Relaxed crystal structures

ZrSiSe (P4/nmm), relaxed in PBE:
{"group": "P4/nmm", "origin": 2, "cell": {"a": 3.603, "c": 8.735}, "sites": [["Si", "2a", 0.75, 0.25, 0], ["Zr", "2c", 0.25, 0.25, 0.2475], ["Se", "2c", 0.25, 0.25, 0.6303]]}

ZrTa8S (P4/nmm), relaxed in PBE:
{"group": "P4/nmm", "origin": 2, "cell": {"a": 3.384, "c": 32.324}, "sites": [["Ta", "2c", 0.25, 0.25, 0.0251], ["Ta", "2c", 0.75, 0.75, 0.0753], ["Ta", "2c", 0.25, 0.25, 0.1255], ["Ta", "2c", 0.75, 0.75, 0.1757], ["Ta", "2c", 0.25, 0.25, 0.2254], ["Ta", "2c", 0.75, 0.75, 0.2756], ["Ta", "2c", 0.25, 0.25, 0.3261], ["Ta", "2c", 0.75, 0.75, 0.374], ["Zr", "2c", 0.25, 0.25, 0.4317], ["S", "2c", 0.75, 0.75, 0.4595]]}

ZrTa7WS (P4/nmm), no spin, relaxed in PBE:
{"group": "P4/nmm", "origin": 2, "cell": {"a": 3.358, "c": 32.467}, "sites": [["Ta", "2c", 0.25, 0.25, 0.0253], ["Ta", "2c", 0.75, 0.75, 0.0755], ["Ta", "2c", 0.25, 0.25, 0.1257], ["Ta", "2c", 0.75, 0.75, 0.1765], ["Ta", "2c", 0.25, 0.25, 0.2261], ["Ta", "2c", 0.75, 0.75, 0.2762], ["Ta", "2c", 0.25, 0.25, 0.3284], ["W", "2c", 0.75, 0.75, 0.3744], ["Zr", "2c", 0.25, 0.25, 0.4283], ["S", "2c", 0.75, 0.75, 0.4581]]}

Zr2Ta7S (P4/nmm), no spin, relaxed in PBE:
{"group": "P4/nmm", "origin": 2, "cell": {"a": 3.409, "c": 32.444}, "sites": [["Ta", "2c", 0.25, 0.25, 0.0246], ["Ta", "2c", 0.75, 0.75, 0.0743], ["Ta", "2c", 0.25, 0.25, 0.124], ["Ta", "2c", 0.75, 0.75, 0.1732], ["Ta", "2c", 0.25, 0.25, 0.2227], ["Ta", "2c", 0.75, 0.75, 0.2728], ["Ta", "2c", 0.25, 0.25, 0.3199], ["Zr", "2c", 0.75, 0.75, 0.3746], ["Zr", "2c", 0.25, 0.25, 0.4373], ["S", "2c", 0.75, 0.75, 0.4626]]}

ZrTa7NbS (P4/nmm), relaxed in PBE:
{"group": "P4/nmm", "origin": 2, "cell": {"a": 3.383, "c": 32.317}, "sites": [["Ta", "2c", 0.25, 0.25, 0.0251], ["Ta", "2c", 0.75, 0.75, 0.0753], ["Ta", "2c", 0.25, 0.25, 0.1255], ["Ta", "2c", 0.75, 0.75, 0.1758], ["Ta", "2c", 0.25, 0.25, 0.2254], ["Ta", "2c", 0.75, 0.75, 0.2755], ["Ta", "2c", 0.25, 0.25, 0.3264], ["Nb", "2c", 0.75, 0.75, 0.3743], ["Zr", "2c", 0.25, 0.25, 0.4315], ["S", "2c", 0.75, 0.75, 0.4599]]}

ZrTa8Se (P4/nmm), relaxed in PBE:
{"group": "P4/nmm", "origin": 2, "cell": {"a": 3.404, "c": 33.184}, "sites": [["Ta", "2c", 0.25, 0.25, 0.0242], ["Ta", "2c", 0.75, 0.75, 0.0727], ["Ta", "2c", 0.25, 0.25, 0.1212], ["Ta", "2c", 0.75, 0.75, 0.1697], ["Ta", "2c", 0.25, 0.25, 0.2179], ["Ta", "2c", 0.75, 0.75, 0.2664], ["Ta", "2c", 0.25, 0.25, 0.3151], ["Ta", "2c", 0.75, 0.75, 0.362], ["Zr", "2c", 0.25, 0.25, 0.4163], ["Se", "2c", 0.75, 0.75, 0.4517]]}

ZrTa6Nb2S (P4/nmm), no spin, relaxed in PBE:
{"group": "P4/nmm", "origin": 2, "cell": {"a": 3.38, "c": 32.374}, "sites": [["Ta", "2c", 0.25, 0.25, 0.0251], ["Ta", "2c", 0.75, 0.75, 0.0752], ["Ta", "2c", 0.25, 0.25, 0.1253], ["Ta", "2c", 0.75, 0.75, 0.1757], ["Ta", "2c", 0.25, 0.25, 0.225], ["Ta", "2c", 0.75, 0.75, 0.2755], ["Nb", "2c", 0.25, 0.25, 0.3263], ["Nb", "2c", 0.75, 0.75, 0.3738], ["Zr", "2c", 0.25, 0.25, 0.4313], ["S", "2c", 0.75, 0.75, 0.4597]]}

ZrTa6Se2S (P4/nmm), relaxed in PBE:
{"group": "P4/nmm", "origin": 2, "cell": {"a": 3.402, "c": 34.37}, "sites": [["Ta", "2c", 0.25, 0.25, 0.0241], ["Ta", "2c", 0.75, 0.75, 0.0701], ["Ta", "2c", 0.25, 0.25, 0.1172], ["Se", "2c", 0.75, 0.75, 0.1536], ["Se", "2c", 0.25, 0.25, 0.2525], ["Ta", "2c", 0.75, 0.75, 0.289], ["Ta", "2c", 0.25, 0.25, 0.3362], ["Ta", "2c", 0.75, 0.75, 0.3804], ["Zr", "2c", 0.25, 0.25, 0.4341], ["S", "2c", 0.75, 0.75, 0.4601]]}

ZrTa7SeS (P4/nmm), relaxed in PBE:
{"group": "P4/nmm", "origin": 2, "cell": {"a": 3.392, "c": 33.016}, "sites": [["Ta", "2c", 0.25, 0.25, 0.0247], ["Ta", "2c", 0.75, 0.75, 0.0733], ["Ta", "2c", 0.25, 0.25, 0.1222], ["Ta", "2c", 0.75, 0.75, 0.1722], ["Ta", "2c", 0.25, 0.25, 0.2199], ["Ta", "2c", 0.75, 0.75, 0.2693], ["Se", "2c", 0.25, 0.25, 0.3071], ["S", "2c", 0.75, 0.75, 0.3943], ["Zr", "2c", 0.25, 0.25, 0.421], ["Ta", "2c", 0.75, 0.75, 0.4775]]}
